Relaxed surfaces of NbNi (Fd-3m)

Miller indices refer to the conventional cell with roughly a = 11.2 Å. A slab's termination, or an adsorbate's site, needn't be the most stable one. Unless it was free, the lattice is the bulk crystal's, which may come from another functional.

A (111) slab (24 Nb and 24 Ni atoms), relaxed in r2SCAN with the first 17 atoms held:
48
Lattice="7.8484 0 0 -3.9242 6.797 0 0 0 26.2222" pbc="T T F"
Nb 1.962 0.705 11.427
Nb -0.371 4.745 11.427
Nb 4.295 4.745 11.427
Ni 1.962 3.398 11.926
Nb -0.371 2.052 12.424
Nb 4.295 2.052 12.424
Nb 1.962 6.092 12.424
Ni 1.962 1.898 13.798
Ni 0.663 4.149 13.798
Ni 3.262 4.149 13.798
Nb -1.962 3.826 14.026
Nb -3.554 6.583 14.026
Nb -0.371 6.583 14.026
Ni 5.886 1.133 14.339
Ni 0 2.266 15.13
Ni 3.924 2.266 15.13
Ni 1.962 5.664 15.13
Ni -1.962 4.162 7.472
Ni -3.263 6.415 7.472
Ni -0.661 6.415 7.472
Nb -0.343 2.068 7.754
Nb 4.267 2.068 7.754
Nb 1.962 6.06 7.754
Ni 1.962 3.398 8.094
Ni 1.962 1.128 8.648
Ni -0.004 4.534 8.648
Ni 3.928 4.534 8.648
Ni -1.962 5.664 9.478
Nb 4.27 0.2 9.82
Nb 7.503 0.2 9.82
Nb 5.886 2.999 9.82
Ni 0.692 2.665 10.044
Ni 3.232 2.665 10.044
Ni 1.962 4.865 10.044
Ni 1.962 3.398 15.978
Nb 1.962 0.752 16.256
Nb -0.33 4.722 16.256
Nb 4.254 4.722 16.256
Ni 4.621 0.403 16.474
Ni 7.151 0.403 16.474
Ni 5.886 2.593 16.474
Nb 0.303 2.44 17.82
Nb 3.621 2.44 17.82
Nb 1.962 5.315 17.82
Ni 5.886 1.133 18.434
Nb -1.962 4.055 18.604
Nb -3.355 6.469 18.604
Nb -0.569 6.469 18.604

A (111) slab (48 Nb and 48 Ni atoms), relaxed in r2SCAN with the first 28 atoms held:
96
Lattice="7.8484 0 0 0 13.5939 0 0 0 27.5965" pbc="T T F"
Ni 1.962 5.664 11.883
Ni 5.886 12.461 11.883
Nb 0.371 0.214 12.196
Nb 3.554 0.214 12.196
Nb 1.962 2.97 12.196
Nb 4.295 7.011 12.196
Nb 7.478 7.011 12.196
Nb 5.886 9.767 12.196
Ni 4.587 2.648 12.424
Ni 7.186 2.648 12.424
Ni 5.886 4.899 12.424
Ni 0.663 9.445 12.424
Ni 3.262 9.445 12.424
Ni 1.962 11.696 12.424
Nb 5.886 0.705 13.798
Nb 0.371 4.745 13.798
Nb 3.554 4.745 13.798
Nb 1.962 7.502 13.798
Nb 4.295 11.542 13.798
Nb 7.478 11.542 13.798
Ni 5.886 3.398 14.297
Ni 1.962 10.195 14.297
Nb 0.371 2.052 14.795
Nb 3.554 2.052 14.795
Nb 5.886 6.092 14.795
Nb 4.295 8.849 14.795
Nb 7.478 8.849 14.795
Nb 1.962 12.889 14.795
Nb 4.404 6.825 7.531
Nb 7.369 6.825 7.531
Ni 1.962 5.724 7.76
Ni 5.886 12.23 7.84
Nb 5.886 9.016 7.861
Nb 4.191 4.353 8.437
Nb 7.582 4.353 8.437
Nb 1.962 8.256 8.428
Nb 5.886 1.356 8.541
Nb 0.232 11.125 8.532
Nb 3.692 11.125 8.532
Ni 1.962 4.172 9.667
Ni 4.592 13.196 9.684
Ni 7.181 13.196 9.684
Ni 0.734 6.378 9.772
Ni 3.19 6.378 9.772
Ni 5.886 10.977 9.845
Nb 0.404 2.094 10.009
Nb 3.52 2.094 10.009
Nb 5.886 6.193 9.972
Nb 4.256 8.801 10.01
Nb 7.517 8.801 10.01
Nb 1.962 13.002 10.03
Ni 5.886 3.414 10.137
Ni 1.962 10.249 10.213
Ni 5.886 1.17 11.064
Ni 3.951 4.521 11.081
Ni 7.821 4.521 11.081
Ni 1.962 7.96 11.104
Ni 0.037 11.343 11.103
Ni 3.887 11.343 11.103
Ni 1.962 8.648 16.138
Ni 5.886 1.886 16.174
Ni 4.6 4.125 16.174
Ni 7.173 4.125 16.174
Ni 0.647 10.936 16.157
Ni 3.277 10.936 16.157
Nb 0.318 6.562 16.398
Nb 3.607 6.562 16.398
Nb 4.327 13.345 16.45
Nb 7.446 13.345 16.45
Nb 1.962 3.918 16.522
Nb 5.886 10.512 16.47
Ni 1.962 1.133 16.712
Ni 5.886 7.878 16.766
Ni 0.017 2.257 17.528
Ni 3.907 2.257 17.528
Ni 0.038 9.033 17.501
Ni 3.886 9.033 17.501
Ni 1.962 12.445 17.495
Ni 5.886 5.621 17.586
Ni 5.886 3.345 18.142
Nb 1.962 7.213 18.433
Ni 1.962 10.14 18.397
Nb 5.886 0.831 18.626
Nb 0.205 4.636 18.622
Nb 3.719 4.636 18.622
Nb 4.351 11.541 18.583
Nb 7.422 11.541 18.583
Ni 0.668 0.389 18.806
Ni 3.256 0.389 18.806
Ni 1.962 2.636 18.785
Ni 4.557 7.129 18.832
Ni 7.215 7.129 18.832
Ni 5.886 9.292 18.948
Nb 0.252 9.25 19.938
Nb 3.672 9.25 19.938
Nb 1.962 12.122 19.929

A (110) slab (36 Nb and 36 Ni atoms), relaxed in r2SCAN with the first 24 atoms held:
72
Lattice="7.8484 0 0 0 11.0994 0 0 0 25.2533" pbc="T T F"
Ni 5.886 0.469 11.314
Ni 1.962 10.631 11.314
Nb 0.371 4.162 11.606
Nb 3.554 4.162 11.606
Nb 4.295 6.937 11.606
Nb 7.478 6.937 11.606
Ni 5.886 2.775 11.977
Ni 1.962 8.325 11.977
Nb 0.371 1.387 12.348
Nb 3.554 1.387 12.348
Nb 4.295 9.712 12.348
Nb 7.478 9.712 12.348
Ni 5.886 5.081 12.64
Ni 1.962 6.018 12.64
Nb 5.886 0.863 13.939
Ni 4.587 3.243 13.939
Ni 7.186 3.243 13.939
Nb 1.962 3.638 13.939
Ni 0 5.55 13.939
Ni 3.924 5.55 13.939
Nb 5.886 7.461 13.939
Ni 0.663 7.856 13.939
Ni 3.262 7.856 13.939
Nb 1.962 10.236 13.939
Ni 5.886 5.218 7.676
Ni 1.962 5.881 7.676
Nb 0.249 1.349 7.76
Nb 3.675 1.349 7.76
Nb 4.173 9.75 7.76
Nb 7.6 9.75 7.76
Ni 5.886 2.87 8.021
Ni 1.962 8.23 8.021
Nb 0.485 3.992 8.526
Nb 3.44 3.992 8.526
Nb 4.409 7.107 8.526
Nb 7.364 7.107 8.526
Ni 5.886 0.444 8.579
Ni 1.962 10.656 8.579
Ni 0 0 9.985
Ni 3.924 0 9.985
Nb 1.962 1.905 9.985
Ni 4.639 2.295 10.017
Ni 7.133 2.295 10.017
Nb 5.886 4.686 10.03
Nb 1.962 6.413 10.03
Ni 0.715 8.804 10.017
Ni 3.209 8.804 10.017
Nb 5.886 9.194 9.985
Ni 5.886 5.056 15.218
Ni 1.962 6.043 15.218
Nb 0.35 1.359 15.547
Nb 3.574 1.359 15.547
Nb 4.274 9.741 15.547
Nb 7.499 9.741 15.547
Ni 5.886 2.796 15.898
Ni 1.962 8.304 15.898
Nb 0.429 4.151 16.26
Nb 3.495 4.151 16.26
Nb 4.353 6.948 16.26
Nb 7.419 6.948 16.26
Ni 5.886 0.549 16.635
Ni 1.962 10.55 16.635
Nb 5.886 4.677 17.646
Nb 1.962 6.422 17.646
Nb 1.962 1.91 17.659
Nb 5.886 9.19 17.659
Ni 0 0 17.836
Ni 3.924 0 17.836
Ni 4.569 2.334 17.797
Ni 7.203 2.334 17.797
Ni 0.645 8.765 17.797
Ni 3.279 8.765 17.797

A (100) slab (48 Nb and 48 Ni atoms), relaxed in r2SCAN:
96
Lattice="7.8484 0 0 0 15.6969 0 0 0 25.8794" pbc="T T F"
Ni 2.63 9.811 7.624
Ni 5.219 9.811 7.624
Ni 0 0.679 7.912
Ni 0 3.246 7.912
Ni 0 8.617 7.949
Ni 0 11.004 7.949
Nb 0 5.882 8.308
Nb 0 13.739 8.308
Nb 2.241 7.531 8.822
Nb 5.607 7.531 8.822
Nb 2.241 12.09 8.822
Nb 5.607 12.09 8.822
Nb 2.272 4.265 8.867
Nb 5.577 4.265 8.867
Nb 2.272 15.356 8.867
Nb 5.577 15.356 8.867
Ni 1.32 1.962 9.497
Ni 6.529 1.962 9.497
Ni 1.289 9.811 9.687
Nb 3.924 9.811 9.703
Ni 6.56 9.811 9.687
Nb 3.924 1.962 9.827
Ni 0 3.927 10.157
Ni 0 7.828 10.181
Ni 0 11.793 10.181
Ni 0 15.694 10.157
Ni 1.318 5.89 10.603
Ni 6.53 5.89 10.603
Ni 1.318 13.731 10.603
Ni 6.53 13.731 10.603
Nb 3.924 5.843 10.95
Nb 3.924 13.778 10.95
Nb 2.306 0.381 11.585
Nb 5.542 0.381 11.585
Nb 2.306 3.543 11.585
Nb 5.542 3.543 11.585
Nb 2.311 8.183 11.599
Nb 5.537 8.183 11.599
Nb 2.311 11.438 11.599
Nb 5.537 11.438 11.599
Nb 0 1.962 11.935
Nb 0 9.811 12.026
Ni 0 4.589 12.475
Ni 0 7.147 12.487
Ni 0 12.474 12.487
Ni 0 15.032 12.475
Ni 1.962 5.869 12.94
Ni 5.886 5.869 12.94
Ni 1.962 13.753 12.94
Ni 5.886 13.753 12.94
Ni 3.924 4.589 13.404
Ni 3.924 7.147 13.392
Ni 3.924 12.474 13.392
Ni 3.924 15.032 13.404
Nb 3.924 1.962 13.945
Nb 3.924 9.811 13.853
Nb 1.618 0.381 14.295
Nb 6.23 0.381 14.295
Nb 1.618 3.543 14.295
Nb 6.23 3.543 14.295
Nb 1.613 8.183 14.281
Nb 6.235 8.183 14.281
Nb 1.613 11.438 14.281
Nb 6.235 11.438 14.281
Nb 0 5.843 14.929
Nb 0 13.778 14.929
Ni 2.606 5.89 15.277
Ni 5.242 5.89 15.277
Ni 2.606 13.731 15.277
Ni 5.242 13.731 15.277
Ni 3.924 3.927 15.723
Ni 3.924 7.828 15.699
Ni 3.924 11.793 15.699
Ni 3.924 15.694 15.723
Nb 0 1.962 16.052
Nb 0 9.811 16.177
Ni 2.635 9.811 16.193
Ni 5.213 9.811 16.193
Ni 2.604 1.962 16.382
Ni 5.244 1.962 16.382
Nb 1.653 4.265 17.012
Nb 6.196 4.265 17.012
Nb 1.653 15.356 17.012
Nb 6.196 15.356 17.012
Nb 1.683 7.531 17.058
Nb 6.166 7.531 17.058
Nb 1.683 12.09 17.058
Nb 6.166 12.09 17.058
Nb 3.924 5.882 17.571
Nb 3.924 13.739 17.571
Ni 3.924 8.617 17.93
Ni 3.924 11.004 17.93
Ni 3.924 0.679 17.967
Ni 3.924 3.246 17.967
Ni 1.295 9.811 18.256
Ni 6.554 9.811 18.256

A (311) slab (48 Nb and 48 Ni atoms), relaxed in r2SCAN with the first 35 atoms held:
96
Lattice="7.8484 0 0 -3.9242 13.0152 0 0 0 27.5342" pbc="T T F"
Nb 5.886 4.365 11.462
Ni 1.962 6.508 11.517
Nb -1.962 8.65 11.573
Ni 0.663 8.482 11.93
Ni 3.262 8.482 11.93
Nb -0.371 10.984 12.094
Nb 4.295 10.984 12.094
Ni 1.962 2.574 12.213
Nb 1.962 12.647 12.298
Nb -0.371 6.251 12.93
Nb 4.295 6.251 12.93
Ni 5.886 2.174 13.061
Ni 0 3.55 13.191
Ni 3.924 3.55 13.191
Ni 1.962 10.057 13.191
Ni 1.962 4.925 13.321
Nb 0.371 0.848 13.451
Nb 3.554 0.848 13.451
Nb 1.962 7.467 14.083
Ni 5.886 4.525 14.169
Nb -0.371 9.13 14.288
Nb 4.295 9.13 14.288
Ni 0.663 11.632 14.451
Ni 3.262 11.632 14.451
Nb -1.962 11.464 14.808
Ni 5.886 0.592 14.864
Nb 1.962 2.734 14.92
Ni -0.663 2.566 15.277
Ni 4.587 2.566 15.277
Nb 0.371 5.068 15.44
Nb 3.554 5.068 15.44
Nb -1.962 6.731 15.645
Ni 1.962 9.673 15.559
Nb 0.371 0.335 16.277
Nb 3.554 0.335 16.277
Ni 1.962 3.377 7.571
Nb 0.368 7.835 7.819
Nb 3.556 7.835 7.819
Ni -0.699 10.329 7.795
Ni 4.623 10.329 7.795
Nb 5.886 5.842 8.092
Ni -1.962 12.373 8.113
Nb 1.962 10.246 8.163
Ni 0.706 1.375 8.535
Ni 3.218 1.375 8.535
Ni -1.962 8.482 8.731
Nb -0.4 3.814 8.849
Nb 4.324 3.814 8.849
Nb 5.886 1.343 8.885
Nb 1.962 5.516 8.923
Nb 0.327 12.115 9.439
Nb 3.597 12.115 9.439
Ni 1.962 8.11 9.736
Ni 1.962 2.917 9.818
Ni -0.009 9.436 9.839
Ni 3.933 9.436 9.839
Ni -1.962 10.791 9.959
Nb -0.367 6.722 10.15
Nb 4.291 6.722 10.15
Nb 1.962 0.298 10.617
Ni 1.962 10.473 10.793
Nb -0.318 1.954 11.024
Nb 4.243 1.954 11.024
Ni 0.69 4.508 11.102
Ni 3.234 4.508 11.102
Ni -1.962 9.27 16.419
Ni 5.886 4.126 16.547
Ni 0.011 10.625 16.566
Ni 3.913 10.625 16.566
Ni 1.962 11.971 16.729
Nb 0.336 7.974 16.793
Nb 3.588 7.974 16.793
Nb 5.886 1.457 17.395
Ni -1.962 11.558 17.474
Nb 0.371 3.35 17.573
Nb 3.553 3.35 17.573
Ni -0.698 5.733 17.775
Ni 4.622 5.733 17.775
Nb 1.962 5.923 18.247
Ni -1.962 7.724 18.252
Nb 1.962 9.595 18.283
Nb 1.962 0.791 18.609
Ni -0.723 9.734 18.716
Ni 4.647 9.734 18.716
Nb 0.411 12.018 18.792
Nb 3.513 12.018 18.792
Ni 5.886 3.801 18.961
Nb -0.406 1.805 19.564
Nb 4.33 1.805 19.564
Ni 1.962 3.229 19.568
Nb 0.139 7.473 19.575
Nb 3.786 7.473 19.575
Ni 0.176 4.75 19.786
Ni 3.748 4.75 19.786
Ni 5.886 5.968 19.849
Ni -1.962 11.575 19.846

A (211) slab (60 Nb and 60 Ni atoms), relaxed in r2SCAN with the first 46 atoms held:
120
Lattice="7.8484 0 0 0 19.2247 0 0 0 26.1083" pbc="T T F"
Nb 4.295 4.308 11.002
Nb 7.478 4.308 11.002
Nb 4.295 18.726 11.002
Nb 7.478 18.726 11.002
Ni 4.587 10.944 11.171
Ni 7.186 10.944 11.171
Ni 1.962 17.352 11.156
Nb 1.962 5.91 11.493
Nb 1.962 10.716 11.493
Ni 1.962 3.204 11.921
Ni 5.886 8.822 11.921
Ni 5.886 12.816 11.921
Ni 5.886 16.811 11.921
Nb 1.962 0.498 12.349
Nb 1.962 14.917 12.349
Ni 1.962 8.281 12.687
Ni 4.587 14.689 12.672
Ni 7.186 14.689 12.672
Nb 4.295 2.1 12.84
Nb 7.478 2.1 12.84
Nb 4.295 6.907 12.84
Nb 7.478 6.907 12.84
Ni 0 9.612 13.054
Ni 3.924 9.612 13.054
Nb 0.371 12.318 13.268
Nb 3.554 12.318 13.268
Nb 0.371 17.124 13.268
Nb 3.554 17.124 13.268
Ni 0.663 4.536 13.437
Ni 3.262 4.536 13.437
Ni 5.886 10.944 13.422
Nb 5.886 4.308 13.759
Nb 5.886 18.726 13.759
Ni 1.962 2.414 14.187
Ni 1.962 6.408 14.187
Ni 1.962 10.403 14.187
Ni 5.886 16.021 14.187
Nb 5.886 8.509 14.615
Nb 5.886 13.315 14.615
Ni 0.663 8.281 14.937
Ni 3.262 8.281 14.937
Ni 5.886 1.873 14.952
Nb 0.371 0.498 15.106
Nb 3.554 0.498 15.106
Nb 0.371 14.917 15.106
Nb 3.554 14.917 15.106
Ni 5.886 2.06 7.645
Ni 5.886 6.276 7.557
Ni 4.613 8.146 8.187
Ni 7.16 8.146 8.187
Nb 4.054 0.408 8.312
Nb 7.719 0.408 8.312
Ni 1.962 1.888 8.326
Ni 3.973 3.094 8.533
Ni 7.8 3.094 8.533
Nb 1.962 7.862 8.479
Nb 1.962 12.688 8.49
Nb 4.254 14.949 8.525
Nb 7.519 14.949 8.525
Nb 0.374 5.737 8.8
Nb 3.55 5.737 8.8
Ni 5.886 4.359 8.895
Nb 0.435 10.545 8.877
Nb 3.49 10.545 8.877
Ni 0.688 17.302 8.888
Ni 3.236 17.302 8.888
Nb 5.886 12.302 9.274
Nb 5.886 17.32 9.293
Ni 5.886 9.667 9.518
Ni 1.962 15.257 9.515
Ni 1.962 3.906 9.588
Ni 1.962 19.198 9.657
Nb 5.886 6.866 10.022
Nb 5.886 1.903 10.073
Ni 0.667 1.864 10.426
Ni 3.257 1.864 10.426
Ni 5.886 14.735 10.391
Nb 0.361 13.282 10.597
Nb 3.563 13.282 10.597
Nb 0.332 8.434 10.65
Nb 3.592 8.434 10.65
Ni 0.01 16.023 10.781
Ni 3.914 16.023 10.781
Ni 0.024 3.177 15.338
Ni 3.9 3.177 15.338
Nb 4.265 5.958 15.488
Nb 7.508 5.958 15.488
Nb 4.275 10.766 15.478
Nb 7.497 10.766 15.478
Ni 4.589 17.359 15.684
Ni 7.183 17.359 15.684
Ni 1.962 4.5 15.761
Nb 1.962 12.404 15.998
Nb 1.962 17.29 16.05
Ni 5.886 3.993 16.345
Ni 5.886 0.039 16.441
Ni 5.886 15.326 16.51
Ni 1.962 9.578 16.592
Nb 1.962 1.933 16.836
Nb 1.962 6.946 16.84
Nb 4.401 8.673 17.214
Nb 7.371 8.673 17.214
Ni 4.647 1.967 17.286
Ni 7.125 1.967 17.286
Nb 4.312 13.528 17.318
Nb 7.461 13.528 17.318
Ni 1.962 14.771 17.251
Nb 5.886 11.487 17.61
Ni 0.062 16.118 17.576
Ni 3.862 16.118 17.576
Nb 0.272 4.281 17.663
Nb 3.652 4.281 17.663
Nb 5.886 6.367 17.665
Ni 0.741 11.222 17.825
Ni 3.184 11.222 17.825
Ni 5.886 17.346 17.772
Nb 0.122 18.849 17.774
Nb 3.802 18.849 17.774
Ni 1.962 17.176 18.451
Ni 5.886 3.674 18.669

A (331) slab (60 Nb and 60 Ni atoms), relaxed in r2SCAN with the first 45 atoms held:
120
Lattice="7.8484 0 0 3.9242 17.1053 0 0 0 27.9929" pbc="T T F"
Nb 8.219 16.12 11.606
Nb 11.402 16.12 11.606
Nb 1.962 7.142 12.087
Ni 5.886 1.058 12.186
Ni 5.886 12.458 12.169
Ni 5.886 14.855 12.285
Ni 1.962 0.146 12.401
Ni 9.811 11.546 12.384
Nb 5.886 5.462 12.483
Ni 4.587 3.145 13.029
Ni 7.186 3.145 13.029
Nb 3.554 13.589 12.964
Nb 8.219 13.589 12.964
Nb 1.962 2.761 13.119
Nb 4.295 8.017 13.515
Nb 7.478 8.017 13.515
Ni 3.924 0.9 13.558
Ni 7.848 0.9 13.558
Ni 9.811 9.453 13.558
Nb 4.295 10.888 13.6
Nb 7.478 10.888 13.6
Nb 9.811 16.145 13.996
Ni 4.587 15.761 14.087
Ni 7.186 15.761 14.087
Nb 3.554 5.317 14.152
Nb 8.219 5.317 14.152
Nb 5.886 13.444 14.633
Ni 5.886 1.654 14.715
Ni 1.962 7.36 14.732
Ni 5.886 4.051 14.831
Ni 1.962 0.742 14.93
Ni 5.886 6.448 14.947
Nb 9.811 11.764 15.029
Nb 3.554 2.786 15.51
Nb 8.219 2.786 15.51
Ni 3.262 9.447 15.575
Ni 8.511 9.447 15.575
Nb 5.886 9.063 15.666
Nb 4.295 0.085 16.147
Nb 7.478 0.085 16.147
Ni 3.924 7.202 16.104
Ni 7.848 7.202 16.104
Nb 3.554 14.319 16.062
Nb 8.219 14.319 16.062
Ni 5.886 15.755 16.104
Nb 9.811 9.872 7.592
Ni 3.285 7.706 8.036
Ni 8.488 7.706 8.036
Nb 5.886 7.397 8.311
Ni 5.886 14.222 8.438
Ni 3.932 5.441 8.529
Ni 7.84 5.441 8.529
Nb 3.66 12.688 8.492
Nb 8.113 12.688 8.492
Nb 8.46 15.467 8.87
Nb 11.161 15.467 8.87
Ni 4.585 3.18 9.053
Ni 7.187 3.18 9.053
Nb 1.962 3.626 9.102
Nb 4.323 9.926 9.066
Nb 7.449 9.926 9.066
Ni 5.886 12.013 9.507
Nb 5.886 0.872 9.614
Ni 1.962 6.243 9.57
Ni 9.811 11.057 9.724
Ni 5.886 5.183 9.824
Ni 9.811 8.638 9.761
Nb 5.886 16.231 9.975
Nb 4.265 7.293 10.438
Nb 7.508 7.293 10.438
Ni 4.635 13.934 10.503
Ni 7.138 13.934 10.503
Nb 9.811 13.559 10.618
Nb 0.404 1.717 10.949
Nb 3.52 1.717 10.949
Ni 5.886 3.138 11.019
Nb 3.557 4.588 11.047
Nb 8.216 4.588 11.047
Ni 3.911 11.708 10.988
Ni 7.861 11.708 10.988
Nb 5.886 9.878 11.33
Ni 3.277 9.476 11.553
Ni 8.495 9.476 11.553
Ni 4.622 4.979 16.646
Ni 7.151 4.979 16.646
Nb 1.962 5.353 16.56
Nb 4.309 11.599 16.709
Nb 7.464 11.599 16.709
Nb 5.886 2.675 17.164
Ni 5.886 13.673 17.29
Ni 1.962 7.91 17.361
Ni 9.811 10.335 17.372
Ni 9.811 12.728 17.496
Nb 1.962 0.916 17.563
Ni 5.886 7.006 17.563
Nb 4.314 9.045 18.022
Nb 7.458 9.045 18.022
Ni 4.623 15.718 18.1
Ni 7.15 15.718 18.1
Nb 9.811 15.361 18.291
Nb 3.449 3.762 18.525
Nb 8.324 3.762 18.525
Ni 5.886 4.911 18.737
Nb 3.657 6.469 18.693
Nb 8.116 6.469 18.693
Ni 3.917 13.47 18.704
Ni 7.856 13.47 18.704
Nb 4.445 0.791 19.027
Nb 7.327 0.791 19.027
Ni 3.269 11.25 19.139
Ni 8.504 11.25 19.139
Nb 5.886 11.781 19.083
Nb 9.811 9.163 19.592
Ni 1.962 2.054 19.681
Ni 5.886 2.77 19.657
Ni 5.886 14.357 19.674
Ni 5.886 16.793 19.917
Ni 9.811 13.362 19.981
Nb 3.731 15.328 20.38
Nb 8.041 15.328 20.38

A (210) slab (60 Nb and 60 Ni atoms), relaxed in r2SCAN with the first 44 atoms held:
120
Lattice="11.0994 0 0 -5.5497 12.4095 0 0 0 27.206" pbc="T T F"
Nb -1.387 9.776 11.356
Ni 2.306 1.87 11.532
Nb 1.387 9.073 11.59
Ni 0 1.241 11.742
Ni -2.775 7.446 11.742
Nb 4.162 5.819 11.893
Ni 8.793 0.612 11.951
Nb 6.937 5.115 12.128
Ni 0.469 3.513 12.354
Ni 6.018 7.655 12.37
Nb -3.638 11.789 12.362
Nb 0.863 11.789 12.362
Nb 1.387 6.053 12.596
Nb -1.387 5.35 12.831
Ni 3.243 10.556 12.773
Ni 2.775 3.723 12.983
Ni 5.55 9.928 12.983
Nb 6.937 2.096 13.134
Ni -3.243 9.299 13.192
Nb 4.162 1.393 13.369
Ni 5.081 3.932 13.611
Nb -0.863 8.066 13.603
Nb 3.638 8.066 13.603
Ni 5.081 12.2 13.595
Nb 9.712 2.33 13.837
Ni 7.856 6.833 14.014
Nb 1.387 1.627 14.072
Ni 8.325 0 14.223
Ni 5.55 6.205 14.223
Ni 3.243 5.576 14.433
Nb -1.387 10.782 14.375
Nb 1.387 10.079 14.61
Nb 0.863 4.343 14.844
Nb 7.461 4.343 14.844
Ni 6.018 8.477 14.836
Ni 6.018 0.21 14.852
Nb -4.162 11.017 15.078
Ni 3.243 3.111 15.255
Nb 4.162 10.314 15.313
Ni 5.55 2.482 15.464
Ni -2.775 8.687 15.464
Nb 1.387 7.06 15.616
Ni 7.856 1.853 15.674
Nb -1.387 6.356 15.85
Ni 5.788 5.874 7.61
Ni 3.313 0.557 7.95
Nb 7.665 2.072 7.966
Ni 5.594 0.051 8.144
Ni 8.119 6.015 8.077
Nb 6.348 8.598 8.223
Nb 1.434 4.561 8.317
Nb 3.881 7.566 8.325
Ni 2.33 11.859 8.328
Nb -1.329 3.977 8.492
Ni 5.052 2.301 8.625
Ni -0.58 6.428 8.731
Nb 4.665 10.657 8.682
Nb 4.018 4.727 8.892
Nb -1.99 10.531 8.918
Ni 2.266 9.423 9.002
Ni 2.749 2.495 9.161
Ni -0.011 8.714 9.246
Nb 6.887 4.071 9.294
Nb 9.772 0.9 9.438
Ni -2.337 7.987 9.381
Nb 1.407 0.172 9.557
Ni 0.498 2.655 9.805
Nb 1.819 6.885 9.848
Ni 0.519 10.94 9.871
Nb 6.378 6.758 9.967
Nb 6.9 1.053 10.216
Nb 4.112 0.4 10.318
Ni -2.283 5.595 10.323
Ni -0.002 4.943 10.497
Ni 2.799 11.159 10.511
Ni 2.28 4.325 10.738
Nb -4.178 9.602 10.668
Nb 4.221 8.835 10.793
Nb 9.159 3.046 11.016
Nb 4.639 3.084 11.138
Ni -0.496 7.237 11.106
Ni 5.106 11.404 11.113
Nb 10.318 0.514 16.104
Nb 3.673 0.673 16.083
Ni 5.067 4.737 16.082
Ni -0.501 8.892 16.111
Nb 4.22 7.318 16.427
Nb 6.918 6.616 16.527
Ni 2.287 11.797 16.503
Ni 2.796 4.986 16.716
Ni -0.015 11.172 16.696
Nb -1.225 3.23 16.781
Ni -2.298 10.585 16.87
Nb 1.438 2.681 17.189
Nb 6.35 9.499 17.225
Ni 6.039 1.031 17.288
Ni 0.525 5.213 17.326
Nb 6.958 3.65 17.442
Nb 1.825 9.286 17.375
Ni -2.357 8.149 17.813
Nb 4.061 2.788 17.879
Ni -0.025 7.429 17.962
Nb -3.933 12.305 18.003
Ni 8.319 1.222 18.067
Ni 2.282 6.755 18.198
Nb -1.949 5.585 18.282
Nb 4.049 11.427 18.266
Nb 4.733 5.519 18.496
Ni -0.61 9.718 18.485
Ni -0.423 1.443 18.568
Nb -1.264 12.208 18.836
Ni 2.302 4.388 18.933
Nb 3.859 8.657 18.889
Nb 1.248 11.6 18.946
Nb 6.328 7.66 18.97
Ni 0.009 3.727 19.074
Ni -2.958 10.157 19.11
Ni 8.812 3.213 19.18
Nb 6.314 2.164 19.43
Ni 5.849 10.417 19.538
